Relaxed structures: P63/mmc Ti2AlC(0001) on Pm-3n Nb3Ge(100)

10 cells of Ti2AlC(0001) on 3 of Nb3Ge(100), with [1-100] along [010]; the film is strained by +0.9% and −2.9% in the plane and +0.6% along its normal. The learned potential PET-MAD placed the film on the substrate, for up to three pairs of terminations. DFT then relaxed up to 6 Å on each side of the interface, with the rest of the substrate held and the rest of the film rigid, and the same atoms of each slab alone.

The interface (20 Al, 20 C, 15 Ge, 45 Nb and 40 Ti atoms), relaxed in r2SCAN+rVV10:
140
Lattice="5.1336 0 0 0 15.4007 0 0 0 38.4" pbc="T T F"
Nb 5.125 2.557 6.674
Nb 5.125 7.691 6.674
Nb 5.125 12.824 6.674
Nb 2.564 1.328 7.944
Nb 2.565 3.801 7.934
Ge 5.128 5.129 7.887
Nb 2.564 6.461 7.944
Nb 2.565 8.935 7.934
Ge 5.128 10.262 7.887
Nb 2.564 11.595 7.944
Nb 2.565 14.069 7.934
Ge 5.128 15.396 7.887
Nb 0.004 2.564 9.07
Nb 0.004 7.698 9.07
Nb 0.004 12.831 9.07
Nb 1.292 5.132 10.419
Nb 3.844 5.132 10.422
Nb 1.292 10.265 10.419
Nb 3.844 10.265 10.422
Nb 1.292 15.399 10.419
Nb 3.844 15.399 10.422
Ge 2.57 2.565 10.508
Ge 2.57 7.698 10.508
Ge 2.57 12.832 10.508
Nb 0.003 2.566 11.708
Nb 0.003 7.7 11.708
Nb 0.003 12.833 11.708
Ge 0 0 13.008
Nb 2.567 1.283 13.008
Nb 2.567 3.85 13.008
Ge 0 5.134 13.008
Nb 2.567 6.417 13.008
Nb 2.567 8.984 13.008
Ge 0 10.267 13.008
Nb 2.567 11.551 13.008
Nb 2.567 14.117 13.008
Nb 0.002 2.57 14.341
Nb 0.009 7.696 14.338
Nb 5.131 12.838 14.331
Ge 2.568 2.565 15.468
Nb 3.83 5.149 15.54
Ge 2.579 7.702 15.477
Ge 2.562 12.838 15.47
Nb 1.319 15.397 15.52
Nb 3.887 0.01 15.598
Nb 1.256 5.122 15.601
Nb 3.848 10.242 15.562
Nb 1.274 10.29 15.573
Nb 0.028 2.554 17.148
Nb 5.048 7.706 17.14
Nb 0.079 12.844 17.102
Nb 2.453 3.838 17.948
Nb 2.74 1.279 17.953
Nb 2.357 6.424 17.97
Nb 2.454 8.993 17.979
Nb 2.586 11.56 17.954
Nb 2.793 14.116 17.953
Ge 0.226 -0.001 18.064
Ge 4.96 5.106 18.091
Ge 5.085 10.299 18.07
Ti 1.309 1.701 20.314
Ti 3.881 3.259 20.323
Ti 3.859 6.321 20.346
Ti 1.318 14.017 20.326
Ti 3.877 0.157 20.404
Ti 1.316 4.796 20.396
Ti 1.314 7.86 20.385
Ti 3.858 9.395 20.38
Ti 1.327 10.916 20.392
Ti 3.876 12.46 20.359
C 0.477 0.16 21.525
C 3.026 1.708 21.527
C 0.466 3.241 21.507
C 3.035 4.778 21.546
C 0.461 6.325 21.543
C 0.468 12.474 21.505
C 3.029 14.011 21.54
C 3.021 7.855 21.557
C 0.463 9.39 21.55
C 3.036 10.94 21.559
Ti 2.18 0.159 22.676
Ti 4.751 1.708 22.666
Ti 2.183 3.233 22.678
Ti 4.748 4.774 22.684
Ti 2.183 6.315 22.703
Ti 4.745 7.856 22.689
Ti 2.18 9.401 22.708
Ti 4.753 10.943 22.693
Ti 2.178 12.485 22.685
Ti 4.754 14.013 22.672
Al 3.926 0.159 24.967
Al 1.359 1.699 24.967
Al 3.926 3.239 24.967
Al 1.359 4.779 24.967
Al 3.926 6.319 24.967
Al 1.359 7.859 24.967
Al 3.926 9.399 24.967
Al 1.359 10.939 24.967
Al 3.926 12.479 24.967
Al 1.359 14.019 24.967
Ti 2.206 0.156 27.224
Ti 4.773 1.696 27.224
Ti 2.206 3.236 27.224
Ti 4.773 4.776 27.224
Ti 2.206 6.316 27.224
Ti 4.773 7.856 27.224
Ti 2.206 9.396 27.224
Ti 4.773 10.936 27.224
Ti 2.206 12.476 27.224
Ti 4.773 14.016 27.224
C 0.489 0.155 28.379
C 3.055 1.695 28.379
C 0.489 3.235 28.379
C 3.055 4.775 28.379
C 0.489 6.315 28.379
C 3.055 7.856 28.379
C 0.489 9.396 28.379
C 3.055 10.936 28.379
C 0.489 12.476 28.379
C 3.055 14.016 28.379
Ti 3.906 0.155 29.547
Ti 1.339 1.695 29.547
Ti 3.906 3.235 29.547
Ti 1.339 4.775 29.547
Ti 3.906 6.315 29.547
Ti 1.339 7.856 29.547
Ti 3.906 9.396 29.547
Ti 1.339 10.936 29.547
Ti 3.906 12.476 29.547
Ti 1.339 14.016 29.547
Al 2.181 0.156 31.791
Al 4.748 1.696 31.791
Al 2.181 3.236 31.791
Al 4.748 4.776 31.791
Al 2.181 6.316 31.791
Al 4.748 7.856 31.791
Al 2.181 9.396 31.791
Al 4.748 10.936 31.791
Al 2.181 12.476 31.791
Al 4.748 14.017 31.791

The strained slab of P63/mmc Ti2AlC(0001) alone (20 Al, 20 C and 40 Ti atoms), relaxed in r2SCAN+rVV10:
80
Lattice="5.1336 0 0 0 15.4007 0 0 0 25.6" pbc="T T F"
Ti 3.879 0.174 7.094
Ti 1.312 1.714 7.094
Ti 3.879 3.254 7.093
Ti 1.312 4.794 7.094
Ti 3.879 6.334 7.094
Ti 1.312 7.874 7.094
Ti 3.879 9.414 7.094
Ti 1.312 10.954 7.094
Ti 3.879 12.494 7.094
Ti 1.312 14.034 7.094
C 0.463 0.174 8.228
C 3.03 1.714 8.228
C 0.463 3.254 8.228
C 3.03 4.794 8.227
C 0.463 6.334 8.228
C 3.03 7.874 8.227
C 0.463 9.414 8.228
C 3.03 10.954 8.228
C 0.463 12.494 8.228
C 3.03 14.034 8.228
Ti 2.181 0.174 9.405
Ti 4.748 1.714 9.405
Ti 2.181 3.254 9.405
Ti 4.748 4.794 9.405
Ti 2.181 6.334 9.405
Ti 4.748 7.874 9.405
Ti 2.181 9.414 9.405
Ti 4.748 10.954 9.405
Ti 2.181 12.494 9.405
Ti 4.748 14.034 9.405
Al 3.921 0.175 11.682
Al 1.354 1.715 11.682
Al 3.921 3.255 11.682
Al 1.354 4.795 11.682
Al 3.921 6.335 11.682
Al 1.354 7.875 11.682
Al 3.921 9.415 11.682
Al 1.354 10.955 11.682
Al 3.921 12.495 11.682
Al 1.354 14.036 11.682
Ti 2.201 0.172 13.94
Ti 4.768 1.712 13.94
Ti 2.201 3.252 13.94
Ti 4.768 4.792 13.94
Ti 2.201 6.332 13.94
Ti 4.768 7.872 13.94
Ti 2.201 9.412 13.94
Ti 4.768 10.952 13.94
Ti 2.201 12.492 13.94
Ti 4.768 14.033 13.94
C 0.484 0.171 15.094
C 3.051 1.711 15.094
C 0.484 3.252 15.094
C 3.051 4.792 15.094
C 0.484 6.332 15.094
C 3.051 7.872 15.094
C 0.484 9.412 15.094
C 3.051 10.952 15.094
C 0.484 12.492 15.094
C 3.051 14.032 15.094
Ti 3.901 0.171 16.262
Ti 1.334 1.711 16.262
Ti 3.901 3.251 16.262
Ti 1.334 4.792 16.262
Ti 3.901 6.332 16.262
Ti 1.334 7.872 16.262
Ti 3.901 9.412 16.262
Ti 1.334 10.952 16.262
Ti 3.901 12.492 16.262
Ti 1.334 14.032 16.262
Al 2.177 0.172 18.506
Al 4.743 1.712 18.506
Al 2.177 3.252 18.506
Al 4.743 4.792 18.506
Al 2.177 6.332 18.506
Al 4.743 7.872 18.506
Al 2.177 9.412 18.506
Al 4.743 10.953 18.506
Al 2.177 12.493 18.506
Al 4.743 14.033 18.506

The interface (20 Al, 20 C, 15 Ge, 45 Nb and 40 Ti atoms), relaxed in r2SCAN+rVV10:
140
Lattice="5.1336 0 0 0 15.4007 0 0 0 38.4" pbc="T T F"
Nb 3.904 0.002 6.973
Ge 2.569 2.573 6.958
Nb 1.235 5.131 6.97
Nb 3.904 5.136 6.973
Ge 2.569 7.707 6.958
Nb 1.235 10.265 6.97
Nb 3.904 10.27 6.973
Ge 2.569 12.84 6.958
Nb 1.235 15.398 6.97
Nb 0.003 2.568 7.951
Nb 0.003 7.701 7.951
Nb 0.003 12.835 7.951
Nb 2.567 1.281 9.388
Nb 2.567 3.854 9.389
Nb 2.567 6.415 9.388
Nb 2.567 8.987 9.389
Nb 2.567 11.548 9.388
Nb 2.567 14.121 9.389
Ge 0 5.132 9.455
Ge 0 10.265 9.455
Ge 0 15.399 9.455
Nb 5.133 2.565 10.64
Nb 5.133 7.699 10.64
Nb 5.133 12.832 10.64
Nb 1.283 0 11.944
Nb 3.85 0 11.944
Ge 2.567 2.567 11.944
Nb 1.283 5.134 11.944
Nb 3.85 5.134 11.944
Ge 2.567 7.7 11.944
Nb 1.283 10.267 11.944
Nb 3.85 10.267 11.944
Ge 2.567 12.834 11.944
Nb 5.12 2.567 13.206
Nb 5.128 7.699 13.209
Nb 5.128 12.836 13.209
Ge 5.128 0.005 14.539
Nb 2.559 1.29 14.488
Nb 2.559 3.845 14.487
Ge 5.128 5.129 14.539
Nb 2.56 6.425 14.531
Nb 2.562 8.968 14.498
Ge 5.127 10.267 14.516
Nb 2.562 11.567 14.496
Nb 2.559 14.109 14.531
Nb 0.005 2.567 15.749
Nb 5.132 7.651 15.773
Nb 5.132 12.882 15.772
Ge 2.509 2.567 16.983
Ge 2.542 7.688 17.11
Nb 1.27 10.267 17.091
Nb 3.851 10.269 17.125
Ge 2.539 12.846 17.107
Nb 1.266 0.015 17.207
Nb 3.845 0.044 17.185
Nb 1.267 5.119 17.207
Nb 3.846 5.089 17.183
Nb 5.049 2.569 18.091
Nb 5.094 7.927 18.149
Nb 5.091 12.611 18.147
Ti 2.583 2.575 19.876
Ti 2.626 8.737 19.928
Ti 2.625 11.812 19.926
Ti 2.648 5.688 20.02
Ti 0.046 10.274 19.995
Ti 2.648 14.863 20.021
Ti 0.064 0.967 20.069
Ti 0.063 4.182 20.068
Ti 0.073 7.117 20.241
Ti 0.074 13.434 20.236
C 1.784 10.275 21.134
C 1.8 1.028 21.169
C 4.33 2.575 21.171
C 1.799 4.122 21.169
C 1.83 7.204 21.233
C 4.335 8.748 21.229
C 4.335 11.802 21.227
C 1.829 13.346 21.232
C 4.312 5.624 21.294
C 4.312 14.925 21.293
Ti 0.936 2.575 22.326
Ti 3.482 10.275 22.328
Ti 3.484 1.071 22.357
Ti 3.484 4.078 22.357
Ti 0.958 5.634 22.397
Ti 3.491 7.215 22.406
Ti 0.95 8.761 22.358
Ti 0.949 11.789 22.357
Ti 3.491 13.335 22.404
Ti 0.958 14.916 22.396
Al 0.108 1.035 24.649
Al 2.675 2.575 24.649
Al 0.108 4.115 24.649
Al 2.675 5.655 24.649
Al 0.108 7.196 24.649
Al 2.675 8.736 24.649
Al 0.108 10.276 24.649
Al 2.675 11.816 24.649
Al 0.108 13.356 24.649
Al 2.675 14.896 24.649
Ti 3.522 1.032 26.906
Ti 0.955 2.572 26.906
Ti 3.522 4.112 26.906
Ti 0.955 5.652 26.906
Ti 3.522 7.192 26.906
Ti 0.955 8.732 26.906
Ti 3.522 10.273 26.906
Ti 0.955 11.813 26.906
Ti 3.522 13.353 26.906
Ti 0.955 14.893 26.906
C 1.804 1.032 28.061
C 4.371 2.572 28.061
C 1.804 4.112 28.061
C 4.371 5.652 28.061
C 1.804 7.192 28.061
C 4.371 8.732 28.061
C 1.804 10.272 28.061
C 4.371 11.812 28.061
C 1.804 13.352 28.061
C 4.371 14.892 28.061
Ti 0.088 1.032 29.229
Ti 2.655 2.572 29.229
Ti 0.088 4.112 29.229
Ti 2.655 5.652 29.229
Ti 0.088 7.192 29.229
Ti 2.655 8.732 29.229
Ti 0.088 10.272 29.229
Ti 2.655 11.812 29.229
Ti 0.088 13.352 29.229
Ti 2.655 14.892 29.229
Al 3.497 1.032 31.473
Al 0.93 2.572 31.473
Al 3.497 4.112 31.473
Al 0.93 5.653 31.473
Al 3.497 7.193 31.473
Al 0.93 8.733 31.473
Al 3.497 10.273 31.473
Al 0.93 11.813 31.473
Al 3.497 13.353 31.473
Al 0.93 14.893 31.473

The interface (20 Al, 20 C, 15 Ge, 45 Nb and 40 Ti atoms), relaxed in r2SCAN+rVV10:
140
Lattice="5.1336 0 0 0 15.4007 0 0 0 38.4" pbc="T T F"
Nb 3.904 0.002 7.196
Ge 2.569 2.573 7.181
Nb 1.235 5.131 7.194
Nb 3.904 5.136 7.196
Ge 2.569 7.707 7.181
Nb 1.235 10.265 7.194
Nb 3.904 10.27 7.196
Ge 2.569 12.84 7.181
Nb 1.235 15.398 7.194
Nb 0.003 2.568 8.175
Nb 0.003 7.701 8.175
Nb 0.003 12.835 8.175
Nb 2.567 1.281 9.611
Nb 2.567 3.854 9.613
Nb 2.567 6.415 9.611
Nb 2.567 8.987 9.613
Nb 2.567 11.548 9.611
Nb 2.567 14.121 9.613
Ge 0 5.132 9.678
Ge 0 10.265 9.678
Ge 0 15.399 9.678
Nb 5.133 2.565 10.864
Nb 5.133 7.699 10.864
Nb 5.133 12.832 10.864
Nb 1.283 0 12.168
Nb 3.85 0 12.168
Ge 2.567 2.567 12.168
Nb 1.283 5.134 12.168
Nb 3.85 5.134 12.168
Ge 2.567 7.7 12.168
Nb 1.283 10.267 12.168
Nb 3.85 10.267 12.168
Ge 2.567 12.834 12.168
Nb 0.003 2.567 13.38
Nb 5.132 7.727 13.478
Nb 5.132 12.807 13.478
Nb 2.573 1.244 14.661
Nb 2.572 3.888 14.662
Ge 5.131 5.177 14.721
Nb 2.564 6.443 14.743
Nb 2.563 14.09 14.744
Ge 5.131 15.356 14.721
Nb 2.564 8.993 14.756
Ge 5.132 10.267 14.754
Nb 2.564 11.54 14.754
Nb 0.011 2.566 15.91
Nb 0.006 7.72 16.188
Nb 0.006 12.812 16.187
Ge 2.541 2.565 17.064
Ge 2.574 7.713 17.225
Ge 2.574 12.817 17.224
Nb 3.889 5.144 17.313
Nb 1.314 5.153 17.253
Nb 3.816 10.266 17.312
Nb 1.314 15.377 17.254
Nb 3.888 15.387 17.313
Nb 1.229 10.265 17.388
Nb 5.041 2.565 18.304
Nb 0.004 7.705 19.004
Nb 0.003 12.825 19.003
Al 2.889 1.238 19.626
Al 2.888 3.89 19.627
Al 2.641 6.43 19.622
Al 2.46 8.984 19.64
Al 2.459 11.546 19.641
Al 2.64 14.1 19.621
Al 0.248 0.025 19.831
Al 0.25 5.104 19.832
Al 4.896 10.265 19.834
Al 0.863 2.562 20.495
Ti 1.337 7.157 22.001
Ti 3.935 8.706 22.021
Ti 1.363 10.262 22.035
Ti 3.935 11.817 22.022
Ti 1.337 13.366 22
Ti 3.888 2.562 22.071
Ti 3.909 5.635 22.11
Ti 3.909 14.889 22.11
Ti 1.395 0.953 22.249
Ti 1.395 4.17 22.25
C 4.775 7.19 23.2
C 2.207 8.72 23.169
C 4.768 10.262 23.191
C 2.207 11.803 23.169
C 4.775 13.333 23.2
C 4.763 1.014 23.291
C 2.213 2.561 23.344
C 4.763 4.109 23.292
C 2.217 5.693 23.304
C 2.217 14.831 23.303
Ti 0.496 8.731 24.341
Ti 3.053 10.261 24.337
Ti 0.496 11.792 24.341
Ti 0.468 2.561 24.449
Ti 0.477 5.685 24.424
Ti 3.059 7.224 24.378
Ti 3.059 13.3 24.378
Ti 0.478 14.839 24.423
Ti 3.071 1.006 24.451
Ti 3.071 4.117 24.451
Al 1.318 1.021 26.685
Al 3.885 2.562 26.685
Al 1.318 4.102 26.685
Al 3.885 5.642 26.685
Al 1.318 7.182 26.685
Al 3.885 8.722 26.685
Al 1.318 10.262 26.685
Al 3.885 11.802 26.685
Al 1.318 13.342 26.685
Al 3.885 14.882 26.685
Ti 3.04 1.021 28.951
Ti 0.473 2.561 28.951
Ti 3.04 4.101 28.951
Ti 0.473 5.641 28.951
Ti 3.04 7.181 28.951
Ti 0.473 8.721 28.951
Ti 3.04 10.261 28.951
Ti 0.473 11.801 28.951
Ti 3.04 13.341 28.951
Ti 0.473 14.881 28.951
C 4.759 1.02 30.106
C 2.192 2.56 30.106
C 4.759 4.1 30.106
C 2.192 5.64 30.106
C 4.759 7.181 30.106
C 2.192 8.721 30.106
C 4.759 10.261 30.106
C 2.192 11.801 30.106
C 4.759 13.341 30.106
C 2.192 14.881 30.106
Ti 1.339 1.019 31.272
Ti 3.906 2.559 31.272
Ti 1.339 4.1 31.272
Ti 3.906 5.64 31.272
Ti 1.339 7.18 31.272
Ti 3.906 8.72 31.272
Ti 1.339 10.26 31.272
Ti 3.906 11.8 31.272
Ti 1.339 13.34 31.272
Ti 3.906 14.88 31.272

The strained slab of P63/mmc Ti2AlC(0001) alone (20 Al, 20 C and 40 Ti atoms), relaxed in r2SCAN+rVV10:
80
Lattice="5.1336 0 0 0 15.4007 0 0 0 25.6" pbc="T T F"
Al 3.101 1.02 7.087
Al 0.534 2.56 7.086
Al 3.1 4.1 7.086
Al 0.534 5.64 7.087
Al 3.1 7.18 7.086
Al 0.534 8.721 7.087
Al 3.101 10.26 7.087
Al 0.534 11.801 7.086
Al 3.101 13.34 7.086
Al 0.534 14.881 7.087
Ti 1.367 1.019 9.323
Ti 3.934 2.559 9.322
Ti 1.367 4.099 9.323
Ti 3.934 5.639 9.322
Ti 1.367 7.179 9.323
Ti 3.934 8.72 9.323
Ti 1.367 10.26 9.323
Ti 3.934 11.8 9.323
Ti 1.367 13.34 9.322
Ti 3.934 14.88 9.322
C 4.785 1.019 10.491
C 2.218 2.559 10.491
C 4.785 4.099 10.491
C 2.218 5.639 10.491
C 4.785 7.179 10.491
C 2.218 8.72 10.491
C 4.785 10.26 10.491
C 2.218 11.8 10.491
C 4.785 13.34 10.491
C 2.218 14.88 10.491
Ti 3.068 1.019 11.638
Ti 0.501 2.559 11.638
Ti 3.068 4.099 11.638
Ti 0.501 5.639 11.638
Ti 3.068 7.179 11.638
Ti 0.501 8.72 11.638
Ti 3.067 10.259 11.638
Ti 0.501 11.8 11.638
Ti 3.068 13.34 11.638
Ti 0.501 14.88 11.638
Al 1.335 1.018 13.919
Al 3.902 2.558 13.919
Al 1.335 4.098 13.919
Al 3.902 5.638 13.919
Al 1.335 7.179 13.919
Al 3.902 8.719 13.919
Al 1.335 10.259 13.919
Al 3.902 11.799 13.919
Al 1.335 13.339 13.919
Al 3.902 14.879 13.919
Ti 3.057 1.018 16.185
Ti 0.491 2.558 16.185
Ti 3.057 4.098 16.185
Ti 0.491 5.638 16.185
Ti 3.057 7.178 16.185
Ti 0.491 8.718 16.185
Ti 3.057 10.258 16.185
Ti 0.491 11.798 16.185
Ti 3.057 13.338 16.185
Ti 0.491 14.878 16.185
C 4.776 1.017 17.341
C 2.209 2.557 17.341
C 4.776 4.097 17.341
C 2.209 5.637 17.341
C 4.776 7.177 17.341
C 2.209 8.717 17.341
C 4.776 10.258 17.341
C 2.209 11.798 17.341
C 4.776 13.338 17.341
C 2.209 14.878 17.341
Ti 1.357 1.016 18.507
Ti 3.924 2.556 18.507
Ti 1.357 4.096 18.507
Ti 3.924 5.636 18.507
Ti 1.357 7.177 18.507
Ti 3.924 8.717 18.507
Ti 1.357 10.257 18.507
Ti 3.924 11.797 18.507
Ti 1.357 13.337 18.507
Ti 3.924 14.877 18.507
